Relaxed structures from a DFT study of B on Si's site at the stacking fault on (110) in WSi2 (I4/mmm)

They can include metastable forms and reference structures, such as a clean host or a free molecule. Learned potentials proposed many of the starting structures, and made any amorphous part.

A guest at one site (BSi87W44), relaxed in r2SCAN:
132
Lattice="9.0289 0 0 4.4602 7.8503 0 -2.2572 0 24.9182" pbc="T T T"
Si 1.114 0.647 1.171
Si 5.629 0.647 1.171
W 3.373 1.962 1.172
W 7.887 1.962 1.172
Si 5.631 3.276 1.171
Si 10.146 3.276 1.171
Si 3.344 4.572 1.171
Si 7.858 4.572 1.171
W 5.603 5.887 1.172
W 10.117 5.887 1.172
Si 7.862 7.201 1.171
Si 12.376 7.201 1.171
Si 2.26 1.314 3.448
Si 6.774 1.314 3.447
Si 4.486 2.609 3.448
Si 9 2.609 3.447
W 2.231 3.925 3.448
W 6.745 3.924 3.448
Si 4.491 5.239 3.448
Si 9.005 5.239 3.447
Si 6.716 6.534 3.448
Si 11.23 6.534 3.447
W 4.461 7.849 3.448
W 8.975 7.849 3.449
Si 1.113 0.645 5.724
Si 5.624 0.645 5.726
W 3.372 1.963 5.726
W 7.888 1.962 5.724
Si 5.633 3.278 5.723
Si 10.149 3.278 5.722
Si 3.343 4.57 5.722
Si 7.856 4.571 5.723
W 5.604 5.888 5.727
W 10.118 5.885 5.726
Si 7.864 7.203 5.723
Si 12.379 7.203 5.72
W 0.001 0 7.999
W 4.515 0 8
Si 2.266 1.312 8.004
Si 6.775 1.312 7.992
Si 4.48 2.607 8.006
Si 8.999 2.613 7.994
W 2.231 3.921 8.003
W 6.742 3.924 7.997
Si 4.491 5.237 7.996
Si 9.003 5.241 7.999
Si 6.721 6.54 8.008
Si 11.229 6.536 7.995
W 7.885 1.966 10.244
W 5.605 5.889 10.247
W 10.112 5.893 10.249
Si 1.141 0.647 10.257
Si 5.663 0.644 10.252
W 3.372 1.944 10.288
Si 1.085 3.282 10.263
Si 5.599 3.281 10.258
Si 3.372 4.563 10.269
Si 7.883 4.581 10.259
Si 3.315 7.203 10.259
Si 7.832 7.248 10.335
B 3.438 0.613 12.396
Si 7.915 0.637 12.467
W 1.119 1.964 12.466
W 5.614 1.955 12.461
Si 3.345 3.233 12.483
Si 7.856 3.281 12.47
Si 5.622 4.577 12.472
Si 10.15 4.577 12.473
W 3.347 5.888 12.47
W 7.858 5.902 12.48
Si 5.621 7.234 12.465
Si 10.011 7.254 12.469
W 2.272 0.007 14.69
W 6.769 0.002 14.713
Si 0.008 1.313 14.714
Si 4.492 1.296 14.659
Si 2.227 2.605 14.715
Si 6.732 2.608 14.718
W 4.486 3.924 14.72
W 9 3.925 14.719
Si 2.234 5.241 14.718
Si 6.748 5.242 14.721
Si 4.462 6.543 14.71
Si 8.971 6.541 14.72
Si -1.147 0.647 16.988
Si 3.369 0.648 16.979
W 1.115 1.962 16.988
W 5.627 1.961 16.984
Si 3.377 3.276 16.985
Si 7.889 3.278 16.988
Si 1.084 4.572 16.99
Si 5.598 4.572 16.991
W 3.346 5.889 16.986
W 7.859 5.888 16.988
Si 5.61 7.207 16.974
Si 10.119 7.207 16.986
W 2.258 0 19.262
W 6.772 0 19.264
Si 0.002 1.314 19.262
Si 4.516 1.315 19.26
Si 2.228 2.61 19.262
Si 6.74 2.609 19.258
W 4.487 3.926 19.264
W 9.002 3.925 19.263
Si 2.233 5.241 19.261
Si 6.747 5.241 19.263
Si 4.459 6.537 19.259
Si 8.973 6.536 19.262
Si -1.143 0.648 21.537
Si 3.371 0.648 21.536
W 1.115 1.962 21.539
W 5.63 1.962 21.539
Si 3.374 3.277 21.538
Si 7.888 3.276 21.537
Si 1.087 4.573 21.537
Si 5.601 4.573 21.537
W 3.346 5.888 21.539
W 7.86 5.887 21.539
Si 5.604 7.202 21.536
Si 10.119 7.202 21.537
W 2.258 -0.001 23.815
W 6.772 -0.001 23.815
Si 0.002 1.314 23.813
Si 4.516 1.314 23.813
Si 2.229 2.61 23.813
Si 6.743 2.61 23.813
W 4.488 3.925 23.815
W 9.002 3.925 23.815
Si 2.232 5.239 23.813
Si 6.746 5.239 23.813
Si 4.459 6.535 23.813
Si 8.973 6.535 23.813

A guest at one site (BSi87W44), relaxed in r2SCAN:
132
Lattice="9.0289 0 0 4.4602 7.8503 0 -2.2572 0 24.9182" pbc="T T T"
Si 1.116 0.649 1.181
Si 5.629 0.649 1.179
W 3.374 1.963 1.176
W 7.888 1.962 1.174
Si 5.631 3.277 1.181
Si 10.146 3.277 1.178
Si 3.346 4.573 1.179
Si 7.857 4.572 1.184
W 5.603 5.889 1.174
W 10.118 5.888 1.175
Si 7.862 7.203 1.178
Si 12.377 7.203 1.179
W 0.002 0.001 3.447
W 4.515 0.001 3.448
W 2.231 3.926 3.447
Si 2.264 1.317 3.461
Si 6.773 1.318 3.455
Si 4.489 2.612 3.465
Si 9 2.611 3.452
W 6.743 3.924 3.451
Si 4.493 5.237 3.455
Si 9.003 5.239 3.451
Si 6.716 6.535 3.453
Si 11.232 6.537 3.45
Si 1.116 0.649 5.726
Si 5.626 0.653 5.724
W 3.385 1.97 5.744
W 7.888 1.964 5.72
Si 10.153 3.279 5.722
Si 3.346 4.57 5.723
Si 7.851 4.568 5.716
W 5.604 5.888 5.722
W 10.118 5.888 5.721
Si 7.868 7.208 5.722
Si 12.38 7.205 5.724
Si 5.608 3.263 5.796
W 4.517 0.025 7.987
Si 2.296 1.332 7.977
Si 6.72 1.355 7.979
B 4.339 2.546 7.98
Si 9.004 2.604 7.98
W 2.254 3.912 7.989
W 6.753 3.929 7.991
Si 4.502 5.166 7.979
Si 9.002 5.239 7.98
Si 6.71 6.546 7.979
Si 11.232 6.54 7.979
W 4.455 7.848 7.988
Si 5.563 3.258 10.141
Si 1.148 0.649 10.228
Si 5.658 0.649 10.231
W 3.382 1.971 10.213
W 7.889 1.965 10.237
Si 1.091 3.281 10.231
Si 3.38 4.569 10.231
Si 7.882 4.57 10.236
W 5.606 5.891 10.235
W 10.117 5.889 10.237
Si 3.318 7.208 10.227
Si 7.835 7.21 10.23
Si 3.4 0.65 12.45
Si 5.631 4.557 12.432
Si 7.915 0.645 12.457
W 1.119 1.963 12.467
W 5.631 1.965 12.465
Si 3.352 3.277 12.451
Si 7.857 3.281 12.454
Si 10.146 4.569 12.458
W 3.346 5.888 12.465
W 7.861 5.891 12.468
Si 5.578 7.205 12.457
Si 10.091 7.208 12.457
W 2.259 0.001 14.721
W 6.773 0.001 14.722
Si 0.004 1.314 14.724
Si 4.52 1.314 14.72
Si 2.23 2.614 14.723
Si 6.742 2.614 14.722
W 4.489 3.927 14.721
W 9.003 3.926 14.72
Si 2.235 5.239 14.723
Si 6.746 5.238 14.718
Si 4.459 6.537 14.722
Si 8.972 6.539 14.724
Si -1.145 0.647 16.998
Si 3.369 0.647 16.997
W 1.116 1.964 16.994
W 5.631 1.963 16.993
Si 3.378 3.28 16.996
Si 7.892 3.28 16.997
Si 1.085 4.572 16.998
Si 5.599 4.572 16.997
W 3.346 5.889 16.994
W 7.86 5.888 16.993
Si 5.608 7.205 16.997
Si 10.122 7.205 16.998
W 2.258 0.001 19.27
W 6.773 0.001 19.27
Si 0.003 1.316 19.272
Si 4.518 1.316 19.272
Si 2.229 2.611 19.272
Si 6.743 2.611 19.272
W 4.488 3.926 19.27
W 9.003 3.926 19.27
Si 2.234 5.241 19.272
Si 6.748 5.241 19.272
Si 4.459 6.536 19.272
Si 8.973 6.536 19.272
Si -1.142 0.649 21.547
Si 3.372 0.649 21.547
W 1.116 1.963 21.544
W 5.631 1.963 21.544
Si 3.375 3.278 21.547
Si 7.889 3.278 21.547
Si 1.088 4.574 21.547
Si 5.602 4.574 21.547
W 3.346 5.888 21.544
W 7.861 5.888 21.544
Si 5.605 7.203 21.547
Si 10.119 7.203 21.547
W 2.258 0 23.819
W 6.773 0.001 23.819
Si 0.003 1.315 23.823
Si 4.517 1.315 23.822
Si 2.23 2.611 23.823
Si 6.744 2.611 23.822
W 4.488 3.925 23.819
W 9.003 3.926 23.819
Si 2.233 5.24 23.822
Si 6.747 5.24 23.823
Si 4.46 6.536 23.822
Si 8.974 6.536 23.822

A guest at one site (BSi87W44), relaxed in r2SCAN:
132
Lattice="9.0289 0 0 4.4602 7.8503 0 -2.2572 0 24.9182" pbc="T T T"
Si 1.117 0.65 1.193
Si 5.628 0.649 1.181
W 3.371 1.962 1.178
W 7.888 1.963 1.175
Si 5.63 3.276 1.18
Si 10.148 3.274 1.184
Si 3.345 4.573 1.181
Si 7.861 4.575 1.179
W 5.603 5.888 1.175
W 10.119 5.889 1.174
Si 7.86 7.206 1.184
Si 12.379 7.204 1.189
W 4.516 0.001 3.445
Si 4.481 2.607 3.447
W 2.232 3.925 3.445
W 6.745 3.925 3.444
W 0.012 0.006 3.467
Si 2.233 1.299 3.523
Si 6.779 1.315 3.451
Si 9.005 2.608 3.453
Si 4.493 5.244 3.451
Si 9.006 5.24 3.453
Si 6.716 6.541 3.453
Si 11.234 6.538 3.456
B 0.964 0.56 5.709
Si 5.63 0.636 5.709
W 3.384 1.969 5.716
W 7.91 1.95 5.716
Si 10.16 3.203 5.707
Si 5.632 3.277 5.709
Si 3.335 4.579 5.709
Si 7.859 4.573 5.709
W 5.604 5.913 5.716
W 10.112 5.884 5.716
Si 12.414 7.224 5.708
Si 7.805 7.251 5.708
Si 2.232 1.298 7.895
W 0.012 0.006 7.961
W 4.515 0.001 7.985
Si 6.78 1.313 7.967
Si 4.48 2.609 7.97
Si 9.005 2.61 7.965
W 2.232 3.925 7.984
W 6.745 3.925 7.985
Si 4.494 5.241 7.966
Si 9.006 5.238 7.965
Si 6.716 6.543 7.965
Si 11.233 6.54 7.962
Si 1.148 0.65 10.216
Si 5.657 0.647 10.23
W 3.371 1.962 10.231
W 7.889 1.963 10.233
Si 1.091 3.277 10.227
Si 5.601 3.279 10.231
Si 3.374 4.57 10.229
Si 7.891 4.572 10.232
W 5.603 5.888 10.233
W 10.12 5.889 10.235
Si 3.321 7.206 10.222
Si 7.831 7.208 10.227
Si 3.399 0.646 12.458
Si 7.915 0.645 12.458
W 1.116 1.963 12.469
W 5.631 1.963 12.47
Si 3.347 3.279 12.456
Si 7.862 3.281 12.46
Si 5.63 4.571 12.46
Si 10.145 4.57 12.459
W 3.347 5.888 12.468
W 7.86 5.889 12.469
Si 5.576 7.209 12.455
Si 10.091 7.207 12.459
W 2.259 0.001 14.723
W 6.773 0.001 14.723
Si 0.004 1.314 14.727
Si 4.518 1.314 14.728
Si 2.229 2.614 14.727
Si 6.743 2.614 14.728
W 4.489 3.927 14.723
W 9.003 3.927 14.724
Si 2.234 5.239 14.727
Si 6.748 5.239 14.728
Si 4.459 6.539 14.727
Si 8.973 6.539 14.728
Si -1.145 0.647 17.003
Si 3.369 0.647 17.002
W 1.116 1.963 16.996
W 5.63 1.963 16.996
Si 3.377 3.28 17.002
Si 7.892 3.28 17.002
Si 1.085 4.572 17.002
Si 5.599 4.572 17.002
W 3.346 5.889 16.996
W 7.861 5.889 16.996
Si 5.608 7.205 17.002
Si 10.122 7.205 17.002
W 2.258 0.001 19.272
W 6.773 0.001 19.272
Si 0.003 1.316 19.277
Si 4.518 1.316 19.276
Si 2.229 2.611 19.277
Si 6.743 2.611 19.277
W 4.488 3.926 19.272
W 9.003 3.926 19.272
Si 2.233 5.241 19.276
Si 6.748 5.241 19.276
Si 4.459 6.536 19.277
Si 8.973 6.536 19.277
W 1.116 1.963 21.546
W 5.63 1.964 21.546
W 3.346 5.889 21.546
W 7.861 5.889 21.546
Si -1.142 0.649 21.552
Si 3.372 0.649 21.552
Si 3.374 3.278 21.552
Si 7.889 3.278 21.551
Si 1.087 4.574 21.552
Si 5.602 4.574 21.552
Si 5.605 7.203 21.551
Si 10.12 7.203 21.552
W 2.259 0 23.82
W 6.773 0.001 23.821
Si 0.002 1.315 23.828
Si 4.517 1.315 23.825
Si 2.227 2.61 23.83
Si 6.745 2.611 23.826
W 4.488 3.926 23.82
W 9.002 3.927 23.82
Si 2.232 5.241 23.825
Si 6.748 5.241 23.826
Si 4.46 6.537 23.826
Si 8.975 6.537 23.827

A guest at one site (BSi87W44), relaxed in r2SCAN:
132
Lattice="9.0289 0 0 4.4602 7.8503 0 -2.2572 0 24.9182" pbc="T T T"
B 0.977 0.568 1.168
Si 5.633 0.638 1.168
W 3.382 1.968 1.169
W 7.91 1.951 1.169
Si 10.157 3.201 1.168
Si 5.629 3.276 1.168
Si 3.338 4.582 1.168
Si 7.862 4.575 1.168
W 5.604 5.913 1.169
W 10.112 5.885 1.17
Si 7.801 7.25 1.168
Si 12.412 7.223 1.168
W 0.012 0.007 3.416
W 4.515 0.001 3.438
Si 2.232 1.299 3.353
Si 6.779 1.315 3.426
Si 4.48 2.607 3.431
Si 9.005 2.608 3.425
W 2.232 3.925 3.438
W 6.745 3.925 3.439
Si 4.493 5.244 3.426
Si 9.006 5.241 3.423
Si 6.716 6.541 3.425
Si 11.234 6.538 3.421
Si 1.115 0.648 5.684
Si 5.626 0.647 5.695
W 3.371 1.962 5.708
W 7.888 1.963 5.711
Si 5.633 3.278 5.696
Si 10.151 3.276 5.692
Si 3.342 4.571 5.695
Si 7.858 4.573 5.697
W 5.603 5.888 5.711
W 10.119 5.889 5.711
Si 7.863 7.207 5.692
Si 12.382 7.206 5.686
W 0.001 0 7.981
W 4.515 -0.001 7.983
Si 2.26 1.312 7.966
Si 6.776 1.312 7.969
Si 4.484 2.611 7.965
Si 9.001 2.613 7.968
W 2.23 3.925 7.983
W 6.745 3.925 7.983
Si 4.491 5.238 7.969
Si 9.006 5.238 7.969
Si 6.716 6.538 7.969
Si 11.232 6.538 7.967
Si 1.143 0.646 10.236
Si 5.658 0.646 10.237
W 3.373 1.963 10.235
W 7.888 1.963 10.236
Si 1.089 3.28 10.236
Si 5.603 3.28 10.236
Si 3.373 4.571 10.237
Si 7.888 4.571 10.237
W 5.604 5.888 10.236
W 10.118 5.889 10.236
Si 3.32 7.205 10.236
Si 7.834 7.205 10.236
Si 3.4 0.646 12.468
Si 7.915 0.646 12.468
W 1.116 1.963 12.473
W 5.63 1.963 12.473
Si 3.347 3.281 12.467
Si 7.861 3.281 12.467
Si 5.63 4.571 12.468
Si 10.145 4.571 12.468
W 3.346 5.888 12.473
W 7.861 5.889 12.473
Si 5.577 7.206 12.467
Si 10.091 7.206 12.467
W 2.259 0.002 14.727
W 6.773 0.002 14.728
Si 0.004 1.314 14.736
Si 4.518 1.314 14.736
Si 2.229 2.614 14.736
Si 6.743 2.614 14.736
W 4.489 3.927 14.728
W 9.003 3.927 14.727
Si 2.234 5.239 14.736
Si 6.748 5.239 14.736
Si 4.459 6.539 14.736
Si 8.973 6.539 14.736
Si -1.146 0.647 17.012
Si 3.369 0.647 17.011
W 1.116 1.963 17
W 5.63 1.964 17
Si 3.377 3.28 17.011
Si 7.892 3.28 17.011
Si 1.085 4.572 17.011
Si 5.599 4.572 17.011
W 3.346 5.889 17
W 7.861 5.889 17
Si 5.608 7.205 17.011
Si 10.122 7.205 17.012
W 2.258 0 19.275
W 6.773 0.001 19.277
Si 0.003 1.316 19.287
Si 4.518 1.316 19.284
Si 2.226 2.61 19.289
Si 6.744 2.611 19.285
W 4.488 3.926 19.276
W 9.002 3.926 19.275
Si 2.233 5.241 19.284
Si 6.749 5.241 19.284
Si 4.459 6.537 19.285
Si 8.974 6.537 19.286
W 5.63 1.963 21.548
W 3.346 5.888 21.548
W 7.862 5.889 21.548
Si 3.371 0.649 21.558
Si -1.14 0.65 21.57
W 1.114 1.962 21.551
Si 3.373 3.277 21.557
Si 7.891 3.275 21.561
Si 1.087 4.573 21.558
Si 5.604 4.575 21.556
Si 5.603 7.206 21.561
Si 10.122 7.204 21.566
W 2.258 0.001 23.819
W 6.783 0.007 23.841
Si 4.521 1.315 23.828
Si 2.224 2.608 23.823
Si 6.748 2.609 23.829
W 4.488 3.926 23.818
W 9.003 3.925 23.819
Si 2.235 5.244 23.828
Si 6.747 5.24 23.831
Si 4.46 6.542 23.829
Si 8.978 6.539 23.833
Si -0.026 1.299 23.901

A guest at one site (BSi87W44), relaxed in r2SCAN:
132
Lattice="9.0289 0 0 4.4602 7.8503 0 -2.2572 0 24.9182" pbc="T T T"
W 3.384 1.969 1.145
Si 5.603 3.261 1.082
Si 1.118 0.651 1.15
Si 5.629 0.654 1.154
W 7.887 1.964 1.166
Si 10.15 3.278 1.155
Si 3.349 4.571 1.154
Si 7.853 4.57 1.16
W 5.604 5.888 1.166
W 10.117 5.888 1.167
Si 7.864 7.206 1.155
Si 12.377 7.203 1.153
W 0.002 0.001 3.437
W 4.515 0.001 3.437
Si 2.263 1.317 3.417
Si 6.773 1.319 3.422
Si 4.488 2.612 3.414
Si 9 2.611 3.426
W 2.231 3.925 3.437
W 6.743 3.924 3.434
Si 4.492 5.237 3.422
Si 9.003 5.24 3.427
Si 6.716 6.535 3.426
Si 11.232 6.537 3.428
Si 1.113 0.647 5.697
Si 5.627 0.647 5.698
W 3.374 1.963 5.71
W 7.888 1.962 5.712
Si 5.635 3.279 5.696
Si 10.15 3.279 5.699
Si 3.343 4.572 5.698
Si 7.854 4.57 5.694
W 5.603 5.889 5.712
W 10.118 5.888 5.712
Si 7.865 7.204 5.699
Si 12.38 7.205 5.698
W 0.001 0 7.984
W 4.515 0 7.984
Si 2.261 1.313 7.972
Si 6.775 1.313 7.973
Si 4.486 2.613 7.972
Si 9 2.613 7.972
W 2.231 3.925 7.984
W 6.745 3.925 7.983
Si 4.491 5.238 7.973
Si 9.005 5.237 7.972
Si 6.716 6.538 7.972
Si 11.23 6.538 7.973
Si 1.143 0.646 10.241
Si 5.657 0.646 10.241
W 3.374 1.963 10.238
W 7.888 1.963 10.238
Si 1.09 3.28 10.241
Si 5.604 3.28 10.24
Si 3.373 4.571 10.241
Si 7.887 4.571 10.241
W 5.604 5.888 10.238
W 10.118 5.888 10.238
Si 3.32 7.205 10.241
Si 7.834 7.205 10.241
Si 3.4 0.646 12.472
Si 7.915 0.646 12.472
W 1.116 1.963 12.475
W 5.631 1.963 12.475
Si 3.347 3.28 12.472
Si 7.861 3.28 12.472
Si 5.63 4.571 12.472
Si 10.145 4.571 12.472
W 3.346 5.888 12.475
W 7.861 5.888 12.475
Si 5.577 7.205 12.472
Si 10.091 7.205 12.472
W 2.259 0.001 14.729
W 6.773 0.002 14.729
Si 0.004 1.314 14.741
Si 4.518 1.314 14.74
Si 2.229 2.614 14.741
Si 6.743 2.614 14.741
W 4.489 3.927 14.73
W 9.003 3.927 14.729
Si 2.234 5.239 14.74
Si 6.748 5.239 14.741
Si 4.459 6.539 14.741
Si 8.973 6.539 14.74
Si -1.144 0.648 17.017
Si 3.369 0.648 17.015
W 1.117 1.964 17.003
W 5.631 1.963 17.001
Si 3.377 3.28 17.017
Si 7.892 3.28 17.014
Si 1.085 4.572 17.015
Si 5.597 4.571 17.02
W 3.346 5.889 17.001
W 7.86 5.889 17.001
Si 5.607 7.205 17.014
Si 10.123 7.205 17.015
W 2.258 0.001 19.276
W 6.774 0.001 19.276
Si 0.006 1.317 19.296
Si 4.516 1.319 19.29
Si 2.231 2.612 19.299
Si 6.742 2.611 19.288
W 4.486 3.925 19.279
W 9.003 3.926 19.276
Si 2.235 5.238 19.29
Si 6.746 5.24 19.286
Si 4.458 6.535 19.288
Si 8.975 6.537 19.286
W 5.63 1.964 21.546
W 3.347 5.888 21.546
W 7.86 5.888 21.546
Si -1.139 0.651 21.562
Si 3.372 0.654 21.559
W 1.127 1.969 21.568
Si 3.346 3.261 21.63
Si 7.893 3.278 21.557
Si 1.092 4.572 21.559
Si 5.596 4.571 21.553
Si 5.607 7.206 21.557
Si 10.12 7.203 21.56
W 2.259 0.026 23.816
Si 0.038 1.336 23.816
Si 4.456 1.362 23.816
B 2.092 2.531 23.815
Si 6.748 2.601 23.815
W 4.497 3.931 23.816
W 9.025 3.914 23.815
Si 2.244 5.164 23.816
Si 6.744 5.239 23.816
Si 4.453 6.545 23.815
Si 8.977 6.538 23.815
W 11.227 7.847 23.816
